Relaxed structures from a DFT study of atomic O adsorbed on bare Ge(100), with buckled dimers (p(2×2))

They can include metastable forms and reference structures, such as a clean host or a free molecule. Learned potentials proposed many of the starting structures, and made any amorphous part.

A slab (Ge56H16O), relaxed in r2SCAN+rVV10 with the first 32 atoms held:
73
Lattice="11.3135 0 0 0 11.3135 0 0 0 27" pbc="T T F"
H 3.683 0.842 5.007
H 9.322 0.855 5
H 4.815 1.974 5.007
H 10.459 1.992 5
H 0.855 3.665 5
H 6.498 3.683 5.007
H 1.992 4.802 5
H 7.63 4.815 5.007
H 3.665 6.511 5
H 9.34 6.498 5.007
H 4.802 7.649 5
H 10.472 7.63 5.007
H 0.842 9.34 5.007
H 6.511 9.322 5
H 1.974 10.472 5.007
H 7.649 10.459 5
Ge 2.828 0 5.938
Ge 8.485 0 5.938
Ge 0 2.828 5.938
Ge 5.657 2.828 5.938
Ge 2.828 5.657 5.938
Ge 8.485 5.657 5.938
Ge 0 8.485 5.938
Ge 5.657 8.485 5.938
Ge 1.414 1.414 7.353
Ge 7.071 1.414 7.353
Ge 4.243 4.243 7.353
Ge 9.899 4.243 7.353
Ge 1.414 7.071 7.353
Ge 7.071 7.071 7.353
Ge 4.243 9.899 7.353
Ge 9.899 9.899 7.353
Ge 5.663 0.004 8.759
Ge 11.303 0.011 8.761
Ge 8.53 2.783 8.766
Ge 2.798 2.868 8.76
Ge 5.649 5.665 8.759
Ge 11.309 5.651 8.76
Ge 2.874 8.439 8.757
Ge 8.446 8.515 8.76
Ge 4.244 1.457 10.111
Ge 7.091 4.225 10.09
Ge 9.858 7.072 10.112
Ge 1.439 9.877 10.074
Ge 1.385 4.257 10.227
Ge 7.055 9.928 10.228
Ge 9.921 1.392 10.269
Ge 4.265 7.047 10.256
Ge 2.831 0.002 11.464
Ge 5.691 2.85 11.524
Ge 8.465 5.625 11.525
Ge 0.001 8.485 11.464
Ge 0.007 2.845 11.704
Ge 2.792 5.659 11.681
Ge 5.653 8.521 11.681
Ge 8.468 11.307 11.704
Ge 1.558 1.443 13.044
Ge 4.104 4.054 13.029
Ge 1.449 7.225 13.049
Ge 7.256 7.207 13.028
Ge 9.867 9.754 13.045
Ge 4.085 9.861 13.05
Ge 7.121 1.536 13.094
Ge 9.775 4.188 13.095
Ge 4.962 0.678 13.809
Ge 10.632 6.348 13.809
Ge 0.691 10.619 13.826
Ge 5.982 5.329 13.909
Ge 3.262 2.343 14.677
Ge 8.968 8.048 14.676
Ge 2.385 8.925 14.66
Ge 8.292 3.018 14.867
O 6.987 4.328 14.912
